Relaxed structures from a DFT study of one added water molecule (whole or as two hydroxyls) in amorphous InGaZnO4 (cooled at 270 K/ps)

They can include metastable forms and reference structures, such as a clean host or a free molecule. Learned potentials proposed many of the starting structures, and made any amorphous part.

A periodic cell (24 Ga, 24 In, 96 O and 24 Zn atoms), relaxed in r2SCAN:
168
Lattice="12.8664 0 0 0 12.8664 0 0 0 12.8664" pbc="T T T"
O 0.802 11.398 0.001
In 7.022 0.345 0.071
O 0.643 6.453 0.101
O 4.016 6.591 0.096
Zn 2.393 5.652 0.159
O 6.729 6.83 0.417
O 9.715 6.714 0.593
Zn 9.378 10.789 0.627
O 11.663 4.423 0.898
Ga 3.222 9.163 1.01
Zn 3.615 12.653 1.045
Zn 10.661 0.678 1.143
Zn 8.94 3.022 1.079
Zn 8.1 8.049 1.12
O 7.784 11.65 1.246
O 5.05 1.079 1.254
O 3.972 10.84 1.262
O 5.272 3.949 1.403
In 3.534 2.726 1.484
Ga 0.181 3.326 1.45
O 1.945 4.2 1.461
In 0.1 10.099 1.511
O 12.43 1.503 1.556
O 7.811 1.566 1.638
O 2.206 1.068 1.655
Ga 10.595 5.638 1.804
Zn 5.088 6.441 1.848
O 1.673 8.812 1.992
O 10.892 9.97 2.056
O 4.388 8.37 2.227
Zn 6.166 2.284 2.313
O 9.183 4.507 2.334
O 10.137 0.108 2.917
O 11.362 6.828 2.936
Zn 7.881 12.679 2.872
O 8.277 8.425 3.001
In 4.962 10.316 3.085
O 0.363 11.619 3.094
In 0.804 0.915 3.242
O 3.678 5.842 3.195
Ga 2.117 4.673 3.337
Zn 11.258 11.494 3.337
O 0.532 3.334 3.409
O 6.522 6.229 3.366
Ga 7.784 4.846 3.46
O 6.038 11.975 3.549
In 10.275 8.592 3.57
O 3.431 3.232 3.748
In 2.659 7.786 3.686
O 6.58 3.429 3.763
O 1.188 6.2 3.819
Zn 4.938 4.651 4.118
Ga 6.98 7.857 4.214
O 3.205 10.086 4.324
Ga 12.363 6.675 4.542
Zn 1.759 11.251 4.505
O 8.077 0.651 4.654
O 5.764 9.129 4.656
O 2.217 0.411 4.792
In 10.129 1.169 4.756
O 10.762 10.326 4.81
O 12.295 1.155 4.859
O 10.571 3.182 4.984
O 0.162 8.43 5.041
Zn 3.584 1.816 5.145
Ga 12.479 3.256 5.086
Zn 7.159 2.314 5.219
O 8.324 4.95 5.181
O 10.607 7.418 5.304
O 12.371 5.105 5.633
In 6.385 12.187 5.554
O 5.531 1.281 5.706
O 3.089 7.697 5.744
O 7.586 7.486 5.945
O 5.531 4.852 6.004
Ga 12.132 9.824 6.067
O 7.819 10.828 6.116
In 4.19 9.422 6.17
O 0.586 11.275 6.178
Zn 9.613 11.286 6.17
O 1.029 2.74 6.311
Ga 9.529 4.04 6.341
In 0.822 0.604 6.438
Ga 7.136 5.751 6.514
Zn 1.395 7.821 6.545
O 9.998 0.345 6.748
O 8.264 2.728 6.794
Ga 9.683 7.15 6.813
O 4.85 11.409 6.87
O 3.626 2.485 7.037
Ga 4.548 4.165 7.366
O 8.83 5.581 7.449
In 7.397 9.283 7.362
O 11.015 10.711 7.386
Ga 12.368 5.157 7.489
O 10.891 3.86 7.639
O 0.228 9.124 7.621
O 5.482 8.729 7.738
In 5.506 1.437 7.785
Ga 8.862 1.36 7.862
Ga 1.947 3.136 7.926
O 0.788 6.513 7.854
O 9.234 8.524 7.883
O 2.852 9.897 7.893
O 11.109 6.532 8.032
Ga 1.168 10.727 8.013
O 7.333 0.389 8.137
O 2.984 4.702 8.079
O 2.023 12.498 8.117
O 12.5 1.149 8.244
Zn 11.26 12.517 8.166
O 6.287 5.979 8.295
Ga 3.825 11.6 8.459
O 5.636 3.337 8.656
O 0.359 3.918 8.718
Ga 11.596 2.747 8.964
Ga 5.436 7.449 8.998
Zn 9.879 10.052 8.977
In 12.283 7.899 9.129
O 4.73 0.218 9.199
O 9.947 1.677 9.358
In 2.083 5.995 9.369
O 7.819 10.163 9.358
Ga 6.696 4.605 9.482
In 9.862 5.59 9.496
Zn 1.022 0.533 9.599
O 3.733 7.207 9.571
Zn 7.371 12.003 9.607
O 2.287 2.155 9.687
O 8.388 4.108 9.744
O 10.616 11.735 9.802
In 2.888 9.059 9.923
O 0.974 10.687 9.933
O 3.829 10.849 10.216
O 1.188 7.792 10.291
O 11.091 9.196 10.254
O 11.088 3.841 10.491
O 11.543 6.496 10.747
O 6.012 8.043 10.666
O 8.789 6.954 10.773
Zn 7.816 8.802 10.792
In 4.185 1.209 10.897
O 12.617 0.34 11.017
O 5.767 5.146 11.002
In 10.058 0.328 11.124
Zn 9.309 3.122 11.137
O 1.736 4.967 11.108
Ga 2.048 3.185 11.217
In 12.134 10.954 11.22
O 8.06 12.555 11.265
O 6.113 1.684 11.525
Zn 2.337 11.197 11.526
In 12.442 4.913 11.782
Ga 5.472 6.79 11.893
In 10.495 7.972 11.905
O 2.813 0.161 12.014
O 3.654 2.945 12.095
Ga 0.918 8.026 12.14
O 2.504 9.094 12.17
Zn 8.244 5.863 12.331
O 0.63 2.861 12.364
In 5.905 3.57 12.36
O 8.018 3.975 12.5
O 8.796 9.181 12.515
O 9.91 1.865 12.584
O 12.314 9.061 12.567
In 0.779 0.673 12.805
O 10.773 11.942 12.754

A periodic cell (24 Ga, 24 In, 96 O and 24 Zn atoms), relaxed in r2SCAN:
168
Lattice="12.8664 0 0 0 12.8664 0 0 0 12.8664" pbc="T T T"
Zn 8.975 11.061 0.018
In 6.901 0.376 0.101
O 0.681 6.461 0.115
O 4.029 6.669 0.116
Zn 2.431 5.663 0.168
O 6.751 6.867 0.466
O 9.747 6.771 0.707
Ga 3.313 9.087 0.949
O 11.702 4.476 0.964
Zn 3.614 12.618 1.022
Zn 10.681 0.651 1.138
Zn 8.952 2.992 1.082
Zn 8.122 8.153 1.16
O 3.982 10.807 1.231
O 7.593 11.625 1.214
O 5.049 1.07 1.253
O 5.301 3.923 1.379
O 1.991 4.183 1.443
In 3.558 2.702 1.455
Ga 0.198 3.326 1.472
In 0.22 10.057 1.529
O 2.231 1.053 1.643
O 7.812 1.547 1.637
O 12.449 1.5 1.572
Ga 10.588 5.632 1.894
Zn 5.158 6.461 1.874
O 1.771 8.734 1.941
O 4.465 8.372 2.236
O 11.141 9.796 2.18
Zn 6.187 2.304 2.317
O 9.163 4.487 2.317
Zn 7.898 12.637 2.843
O 10.125 0.077 2.882
O 8.298 8.466 3.054
In 4.94 10.324 3.082
O 0.428 11.627 3.076
In 0.849 0.889 3.246
O 3.748 5.821 3.196
Zn 11.3 11.47 3.234
Ga 2.195 4.63 3.31
O 11.149 6.694 3.267
O 0.577 3.342 3.414
O 6.559 6.251 3.406
Ga 7.805 4.857 3.475
O 6.014 11.984 3.537
O 3.481 3.2 3.743
O 1.26 6.175 3.681
In 2.727 7.78 3.669
In 10.284 8.645 3.67
O 6.618 3.428 3.784
Zn 4.977 4.633 4.143
Ga 7.001 7.89 4.258
O 3.171 10.068 4.323
Ga 12.545 6.627 4.488
O 8.104 0.593 4.645
Zn 1.679 11.189 4.587
In 10.157 1.149 4.722
O 5.755 9.145 4.672
O 2.227 0.393 4.821
O 12.308 1.175 4.83
O 10.739 10.501 4.798
O 10.581 3.179 4.955
O 0.177 8.368 5.002
Ga 12.489 3.248 5.077
Zn 3.588 1.792 5.168
Zn 7.195 2.257 5.202
O 8.386 5.02 5.175
In 6.332 12.149 5.537
O 12.386 5.133 5.622
O 5.562 1.262 5.732
O 3.074 7.667 5.74
O 10.588 8.03 5.692
O 5.566 4.841 6.02
O 7.601 7.52 6.001
Ga 11.852 9.595 6.108
Zn 9.557 11.357 6.115
In 4.168 9.402 6.169
O 7.769 10.848 6.199
O 0.467 11.285 6.216
O 1.026 2.734 6.315
Ga 9.55 4.05 6.321
In 0.796 0.589 6.436
Ga 7.157 5.758 6.525
Zn 1.387 7.865 6.561
O 10.015 0.368 6.748
O 8.282 2.735 6.771
O 4.8 11.388 6.851
O 3.649 2.491 7.039
Ga 9.59 7.23 6.96
Ga 4.564 4.168 7.381
O 10.824 10.61 7.422
Ga 12.361 5.18 7.488
O 8.838 5.565 7.462
In 7.349 9.342 7.475
O 10.93 3.85 7.593
O 0.128 9.1 7.602
In 5.561 1.45 7.805
O 0.779 6.523 7.85
O 5.436 8.731 7.765
O 2.766 9.867 7.849
Ga 8.904 1.397 7.87
Ga 1.958 3.129 7.917
Ga 1.085 10.716 7.964
O 2.989 4.7 8.074
O 11.088 6.534 8.077
Zn 11.244 12.434 8.129
O 2.008 12.495 8.105
O 12.473 1.114 8.243
O 7.385 0.465 8.277
O 6.282 5.97 8.299
O 8.991 8.347 8.259
Ga 3.766 11.623 8.419
O 5.632 3.343 8.691
O 0.372 3.925 8.714
Ga 11.622 2.764 8.948
Ga 5.413 7.425 9
Zn 9.805 10.048 9.047
O 4.703 0.223 9.158
In 12.256 7.909 9.17
O 9.973 1.735 9.37
In 2.063 5.984 9.359
O 7.768 10.244 9.445
Ga 6.705 4.616 9.499
Zn 0.985 0.494 9.591
In 9.855 5.613 9.552
O 3.712 7.194 9.565
O 2.263 2.145 9.692
O 8.392 4.105 9.747
Zn 7.469 12.091 9.732
O 10.602 11.756 9.814
In 2.879 9.056 9.871
O 0.902 10.73 9.893
O 3.779 10.86 10.164
O 1.184 7.802 10.275
O 11.051 9.202 10.298
O 11.107 3.879 10.487
O 6.018 8.016 10.655
Zn 7.849 8.701 10.712
In 4.141 1.21 10.842
O 11.552 6.526 10.805
O 8.805 6.896 10.889
O 12.582 0.385 11.041
O 5.766 5.152 11.021
In 10.223 0.432 11.111
O 1.749 4.976 11.117
Ga 2.036 3.191 11.216
Zn 9.329 3.158 11.151
In 12.108 10.933 11.249
O 8.197 12.504 11.442
O 6.098 1.649 11.474
Zn 2.316 11.184 11.503
In 12.452 4.933 11.817
Ga 5.509 6.796 11.921
O 2.807 0.151 11.999
In 10.512 7.995 11.986
O 3.659 2.935 12.071
Ga 0.948 8.022 12.128
O 2.528 9.105 12.13
In 5.913 3.543 12.327
O 0.626 2.877 12.379
O 8.018 3.963 12.512
Zn 8.273 5.858 12.473
O 8.754 9.189 12.465
O 9.994 1.923 12.601
O 12.356 9.06 12.562
O 10.73 11.927 12.742
In 0.79 0.677 12.815
O 0.794 11.403 12.852

A periodic cell (24 Ga, 24 In, 96 O and 24 Zn atoms), relaxed in r2SCAN:
168
Lattice="12.8664 0 0 0 12.8664 0 0 0 12.8664" pbc="T T T"
In 6.964 0.291 0.011
Zn 9.057 11.073 0.041
Zn 2.379 5.614 0.086
O 0.601 6.37 0.097
O 3.885 6.805 0.099
O 6.664 6.856 0.473
O 9.697 6.789 0.753
Ga 3.352 8.765 0.78
O 11.673 4.363 0.888
O 3.806 10.721 0.992
Zn 10.827 0.607 1.065
Zn 9.091 3.009 1.082
O 5.176 1.197 1.238
Zn 7.972 8.184 1.162
O 7.719 11.647 1.324
In 3.622 2.675 1.358
Ga 0.245 3.266 1.352
O 5.34 4.047 1.366
O 2.036 4.133 1.386
O 12.589 1.428 1.5
In 0.358 10.056 1.484
O 2.41 0.91 1.618
O 7.897 1.589 1.559
Ga 10.601 5.564 1.812
O 1.803 8.561 1.832
Zn 4.032 12.578 1.757
Zn 5.248 6.253 1.877
O 4.528 8.26 2.176
Zn 6.335 2.431 2.27
O 11.303 9.771 2.269
O 9.235 4.462 2.468
Zn 8.267 12.783 2.7
O 10.323 0.06 2.873
O 8.223 8.563 3.023
In 4.732 10.147 2.976
O 0.501 11.606 3.037
O 3.792 5.755 3.143
O 11.264 6.668 3.102
In 0.935 0.87 3.196
O 0.592 3.292 3.348
Ga 2.24 4.54 3.257
Zn 11.414 11.405 3.338
O 5.141 12.091 3.406
O 6.667 6.269 3.485
In 10.235 8.518 3.452
In 2.732 7.657 3.59
O 3.541 3.172 3.68
Ga 7.922 4.889 3.683
O 1.292 6.06 3.671
O 6.712 3.458 3.842
Zn 5.006 4.622 4.19
Ga 6.941 7.984 4.246
O 3.023 9.895 4.261
Ga 12.555 6.527 4.409
O 8.153 0.555 4.499
O 5.728 9.304 4.64
Zn 1.713 11.208 4.586
O 2.289 0.412 4.803
In 10.223 0.982 4.808
O 12.363 1.143 4.805
O 10.68 10.437 4.895
Ga 12.533 3.209 5.028
O 0.284 8.223 5.02
O 10.619 3.029 5.066
Zn 3.592 1.862 5.167
Zn 7.204 2.119 5.153
In 5.932 12.075 5.315
O 10.567 7.809 5.441
O 8.462 5.092 5.453
O 12.312 5.105 5.586
O 3.261 7.482 5.607
O 5.55 1.22 5.722
Ga 11.813 9.263 5.812
O 5.612 4.953 6.01
O 7.528 7.699 5.988
In 4.033 9.351 6.149
O 0.445 11.394 6.075
O 1.088 2.767 6.215
O 7.481 11.087 6.163
Zn 9.373 11.095 6.152
Ga 9.538 3.864 6.317
In 0.858 0.621 6.426
Zn 1.624 7.77 6.51
Ga 7.074 5.968 6.65
O 9.924 0.062 6.796
O 8.303 2.533 6.757
O 4.487 11.352 6.811
Ga 9.485 7.557 6.911
O 3.701 2.662 6.96
Ga 4.575 4.356 7.411
Ga 12.194 5.463 7.411
O 9.28 9.369 7.452
In 7.157 9.574 7.479
O 2.264 9.433 7.552
O 12.14 9.565 7.552
O 10.668 4.178 7.733
O 5.337 8.757 7.741
In 5.54 1.538 7.81
Ga 1.928 3.276 7.808
O 8.499 6.276 7.831
O 0.629 6.81 7.793
Ga 0.839 10.663 7.779
Ga 8.749 1.161 7.931
O 2.906 4.88 7.91
O 10.947 6.835 8.033
O 1.825 12.373 8.127
O 12.541 1.401 8.161
Zn 11.255 0.035 8.259
O 5.938 5.977 8.338
Ga 3.644 11.793 8.437
O 7.217 0.396 8.505
O 0.27 4.227 8.522
O 5.644 3.424 8.652
Ga 11.631 2.946 8.872
Ga 5.185 7.514 9.043
O 4.396 0.467 9.062
In 12.169 8.18 9.143
O 10.013 1.651 9.231
Zn 9.61 10.228 9.235
In 1.868 5.974 9.299
O 2.064 2.364 9.472
Ga 6.65 4.69 9.522
In 9.767 5.727 9.51
O 3.471 7.287 9.512
O 7.638 10.181 9.501
O 10.734 11.728 9.592
Zn 1.226 0.569 9.715
O 0.648 10.27 9.655
O 8.358 4.185 9.761
In 2.492 9.106 9.783
O 3.623 10.777 9.969
Zn 6.988 11.998 10.128
O 0.946 7.639 10.316
O 10.83 9.244 10.366
O 11.135 3.771 10.483
O 5.847 8.068 10.688
O 11.371 6.463 10.805
O 8.681 7.019 10.878
Zn 7.665 8.754 10.867
O 12.59 0.269 10.967
In 10.315 0.386 11.059
In 4.513 0.953 11.084
Ga 2.164 3.112 11.14
Zn 9.322 3.158 11.138
O 1.787 4.915 11.085
O 5.748 5.198 11.08
In 12.248 10.914 11.237
O 2.557 0.238 11.409
O 6.433 1.861 11.425
O 8.424 12.399 11.436
O 5.619 12.123 11.582
In 12.443 4.891 11.727
Ga 5.407 6.82 11.934
Zn 3.003 11.196 11.935
O 3.767 2.819 12.019
In 10.439 7.995 12.006
O 2.459 9.033 12.033
Ga 0.873 7.959 12.149
O 0.734 2.794 12.325
In 6.064 3.595 12.361
Zn 8.251 5.937 12.442
O 8.671 9.209 12.542
O 10.069 1.89 12.565
O 8.176 4.058 12.565
O 12.317 9.046 12.565
In 0.931 0.585 12.741
O 10.853 11.862 12.718
O 0.96 11.333 12.797

A periodic cell (24 Ga, 2 H, 24 In, 97 O and 24 Zn atoms), relaxed in r2SCAN:
171
Lattice="12.8664 0 0 0 12.8664 0 0 0 12.8664" pbc="T T T"
In 7.114 0.448 -0.001
Zn 2.358 5.614 0.104
O 0.564 6.349 0.103
O 3.85 6.804 0.079
O 6.616 6.831 0.494
O 9.798 6.709 0.695
Ga 3.265 8.795 0.829
O 11.679 4.313 0.893
O 3.631 10.748 0.953
Zn 10.824 0.618 1.066
Zn 9.103 3.079 1.099
O 5.192 1.13 1.187
Zn 7.609 8.469 1.156
O 7.899 11.818 1.25
In 3.617 2.637 1.369
Ga 0.264 3.259 1.37
O 5.315 4 1.357
O 2.041 4.118 1.389
O 6.303 9.86 1.374
H 6.878 10.681 1.355
O 12.588 1.428 1.51
In 0.295 10.062 1.495
O 2.402 0.894 1.614
O 7.905 1.675 1.606
Ga 10.654 5.554 1.813
O 1.683 8.548 1.824
Zn 4.012 12.535 1.798
Zn 5.183 6.288 1.895
Zn 6.286 2.434 2.276
O 4.319 8.168 2.25
O 11.243 9.81 2.266
O 9.255 4.489 2.482
Zn 8.325 0.012 2.727
O 10.363 0.09 2.882
In 4.881 10.076 2.906
O 8.259 8.444 3.037
O 11.316 6.656 3.097
O 0.497 11.599 3.056
In 0.944 0.854 3.204
O 3.789 5.702 3.184
Ga 2.262 4.521 3.267
O 0.616 3.278 3.36
In 10.244 8.471 3.41
Zn 11.412 11.411 3.379
O 5.119 12.071 3.416
O 6.619 6.241 3.522
In 2.686 7.67 3.614
O 3.554 3.118 3.666
Ga 7.917 4.899 3.672
O 1.295 6.04 3.672
O 6.721 3.451 3.846
Zn 5.032 4.622 4.202
O 3.07 9.889 4.244
Ga 6.967 7.957 4.257
Ga 12.574 6.522 4.431
O 8.204 0.573 4.527
Zn 1.751 11.184 4.576
O 5.754 9.273 4.67
O 2.312 0.397 4.801
In 10.266 1.006 4.818
O 12.394 1.143 4.825
O 10.696 10.451 4.928
Ga 12.57 3.209 5.041
O 0.298 8.219 5.042
O 10.656 3.047 5.065
Zn 3.613 1.851 5.171
Zn 7.21 2.114 5.157
In 5.872 12.044 5.324
O 8.481 5.11 5.437
O 10.582 7.797 5.424
O 12.341 5.098 5.605
O 3.245 7.465 5.629
O 5.566 1.204 5.737
Ga 11.805 9.25 5.826
O 5.631 4.909 6.035
O 7.54 7.68 6.011
In 4.039 9.332 6.129
Zn 9.348 11.119 6.114
O 0.486 11.385 6.09
O 1.123 2.758 6.223
O 7.464 11.119 6.189
Ga 9.565 3.892 6.299
In 0.902 0.605 6.428
Zn 1.624 7.769 6.545
O 8.327 2.566 6.737
Ga 7.08 5.944 6.655
O 9.949 0.069 6.787
O 4.481 11.33 6.84
Ga 9.487 7.529 6.886
O 3.718 2.639 6.983
Ga 4.584 4.344 7.436
Ga 12.204 5.443 7.427
O 9.286 9.348 7.42
In 7.164 9.542 7.439
O 2.285 9.422 7.591
O 12.164 9.543 7.568
O 10.682 4.169 7.737
O 5.336 8.757 7.748
In 5.532 1.536 7.82
Ga 1.938 3.264 7.825
O 8.51 6.243 7.826
O 0.636 6.786 7.819
Ga 0.861 10.651 7.792
Ga 8.796 1.2 7.888
O 2.916 4.865 7.935
O 10.946 6.821 8.009
O 1.872 12.367 8.146
Zn 11.282 0.01 8.237
O 12.577 1.377 8.163
O 5.943 5.977 8.344
O 7.264 0.445 8.47
O 0.28 4.194 8.536
Ga 3.666 11.752 8.481
O 5.648 3.413 8.684
Ga 11.639 2.93 8.874
O 4.499 0.392 9.117
Ga 5.193 7.516 9.052
In 12.165 8.135 9.148
O 10.058 1.653 9.195
Zn 9.648 10.195 9.176
In 1.887 5.976 9.32
O 2.111 2.341 9.486
Ga 6.659 4.699 9.53
In 9.753 5.728 9.511
O 3.485 7.283 9.542
O 7.663 10.17 9.475
O 10.727 11.726 9.584
Zn 1.206 0.572 9.689
O 0.676 10.305 9.677
O 8.36 4.163 9.758
In 2.5 9.1 9.81
O 3.65 10.766 10.045
Zn 7.189 12.039 9.975
O 0.948 7.642 10.33
O 10.829 9.226 10.35
O 11.144 3.737 10.505
O 5.853 8.075 10.699
O 11.38 6.458 10.757
Zn 7.686 8.73 10.849
O 12.59 0.298 10.946
O 8.664 6.988 10.894
In 10.368 0.444 11.029
In 4.451 0.94 11.111
Ga 2.154 3.12 11.143
O 1.77 4.912 11.094
O 5.714 5.197 11.063
Zn 9.324 3.211 11.175
In 12.205 10.9 11.207
O 2.544 0.196 11.435
O 6.36 1.815 11.422
O 8.451 12.476 11.386
O 5.757 12.086 11.535
In 12.422 4.89 11.732
H 5.379 11.219 11.733
Ga 5.385 6.822 11.941
O 3.756 2.806 12.021
In 10.418 7.977 12.008
Zn 2.724 11.142 12.008
O 2.399 9.029 12.052
Ga 0.829 7.948 12.171
O 0.739 2.78 12.327
In 6.025 3.604 12.34
O 8.689 9.218 12.514
O 10.008 1.888 12.579
O 8.126 4.068 12.566
Zn 8.242 5.983 12.559
O 12.276 9.045 12.56
In 0.898 0.609 12.739
O 10.863 11.906 12.678
Zn 9.121 11.061 12.803
O 0.842 11.358 12.8

A periodic cell (24 Ga, 2 H, 24 In, 97 O and 24 Zn atoms), relaxed in HSE06:
171
Lattice="12.8664 0 0 0 12.8664 0 0 0 12.8664" pbc="T T T"
In 7.1 0.444 0.014
Zn 2.355 5.572 0.064
O 0.586 6.35 0.089
O 3.969 6.503 0.079
O 6.653 6.847 0.468
O 9.843 6.689 0.659
O 11.714 4.321 0.888
Ga 3.137 9.055 0.922
O 3.623 10.869 0.903
Zn 10.844 0.61 1.067
Zn 9.096 3.073 1.083
Zn 7.595 8.477 1.149
O 5.187 1.127 1.216
O 7.891 11.824 1.26
In 3.622 2.636 1.351
Ga 0.282 3.249 1.367
O 5.331 3.959 1.355
O 2.047 4.097 1.394
O 6.304 9.882 1.407
H 6.88 10.698 1.391
O 12.603 1.422 1.508
In 0.184 10.114 1.472
O 2.398 0.916 1.634
O 7.904 1.67 1.596
Ga 10.668 5.544 1.803
Zn 5.101 6.264 1.798
O 1.601 8.676 1.896
Zn 4.009 12.562 1.863
O 4.228 8.223 2.16
Zn 6.29 2.426 2.286
O 11.179 9.833 2.292
O 9.268 4.483 2.47
Zn 8.356 0.031 2.725
O 10.382 0.11 2.895
O 8.254 8.411 3.034
In 4.928 10.04 2.957
O 11.303 6.648 3.101
O 0.473 11.616 3.054
In 0.937 0.861 3.207
O 3.789 5.738 3.185
Ga 2.276 4.538 3.251
O 0.622 3.281 3.363
In 10.229 8.447 3.402
Zn 11.4 11.418 3.433
O 6.625 6.198 3.507
O 5.116 12.028 3.457
O 1.298 6.06 3.632
In 2.685 7.681 3.6
O 3.565 3.154 3.669
Ga 7.931 4.872 3.667
O 6.742 3.43 3.857
Zn 5.06 4.657 4.179
Ga 6.98 7.892 4.254
O 3.091 9.899 4.261
Ga 12.585 6.518 4.409
O 8.242 0.58 4.535
Zn 1.741 11.181 4.561
O 5.727 9.159 4.667
O 2.305 0.413 4.797
In 10.278 1.031 4.826
O 12.398 1.146 4.831
Ga 12.589 3.212 5.042
O 10.686 10.478 4.975
O 10.677 3.056 5.076
O 0.248 8.21 5.059
Zn 3.579 1.897 5.175
Zn 7.219 2.095 5.175
O 8.489 5.097 5.43
O 10.532 7.816 5.412
In 5.806 12.051 5.374
O 12.369 5.105 5.597
O 3.193 7.477 5.615
O 5.567 1.199 5.766
Ga 11.755 9.235 5.848
O 5.625 4.924 6.03
O 7.548 7.657 6.011
In 4.033 9.301 6.14
Zn 9.294 11.168 6.092
O 0.504 11.396 6.103
O 1.135 2.744 6.228
O 7.411 11.089 6.161
Ga 9.577 3.895 6.303
In 0.901 0.602 6.425
Zn 1.58 7.795 6.544
Ga 7.085 5.928 6.646
O 8.342 2.575 6.745
O 9.931 0.088 6.794
Ga 9.461 7.527 6.88
O 4.463 11.3 6.869
O 3.725 2.646 6.993
Ga 4.596 4.344 7.434
Ga 12.21 5.44 7.418
O 9.265 9.34 7.425
In 7.162 9.544 7.451
O 2.287 9.418 7.604
O 12.184 9.524 7.573
O 10.698 4.168 7.733
O 5.351 8.736 7.737
In 5.524 1.531 7.835
Ga 1.944 3.27 7.827
O 8.514 6.221 7.817
O 0.636 6.776 7.835
Ga 0.868 10.648 7.792
Ga 8.793 1.222 7.905
O 2.936 4.858 7.961
O 10.944 6.822 7.987
O 1.87 12.37 8.149
Zn 11.254 0.021 8.247
O 12.572 1.368 8.161
O 5.952 5.964 8.337
O 7.264 0.454 8.476
O 0.286 4.186 8.507
Ga 3.646 11.759 8.498
O 5.693 3.409 8.645
Ga 11.656 2.934 8.871
Ga 5.191 7.495 9.039
O 4.504 0.385 9.13
In 12.165 8.113 9.144
O 10.062 1.648 9.21
Zn 9.654 10.184 9.175
In 1.893 5.98 9.318
O 2.105 2.343 9.477
Ga 6.705 4.682 9.499
In 9.761 5.745 9.495
O 3.479 7.292 9.526
O 7.663 10.174 9.475
O 10.72 11.726 9.598
Zn 1.184 0.588 9.68
O 8.407 4.166 9.739
O 0.69 10.322 9.68
In 2.491 9.092 9.814
Zn 7.199 12.045 9.989
O 3.617 10.765 10.06
O 0.95 7.657 10.331
O 10.85 9.219 10.338
O 11.185 3.725 10.508
O 11.385 6.454 10.738
O 5.855 8.044 10.68
O 8.688 6.997 10.876
Zn 7.677 8.725 10.851
O 12.584 0.292 10.956
In 10.369 0.434 11.045
O 5.8 5.169 11.034
In 4.453 0.955 11.116
Ga 2.147 3.106 11.137
O 1.718 4.889 11.059
Zn 9.361 3.214 11.167
In 12.204 10.905 11.185
O 2.54 0.242 11.427
O 8.448 12.49 11.407
O 6.345 1.814 11.455
O 5.749 12.099 11.548
In 12.421 4.903 11.731
H 5.385 11.242 11.789
Ga 5.42 6.78 11.917
Zn 2.722 11.184 11.941
O 3.755 2.815 12.009
In 10.416 7.977 11.985
O 2.431 8.964 12.087
Ga 0.83 7.951 12.175
O 0.762 2.758 12.338
In 6.04 3.613 12.341
O 8.143 4.063 12.546
Zn 8.264 5.982 12.549
O 8.695 9.217 12.508
O 10.031 1.88 12.578
O 12.269 9.043 12.554
In 0.905 0.606 12.74
O 10.872 11.888 12.681
Zn 9.114 11.065 12.815
O 0.845 11.352 12.776
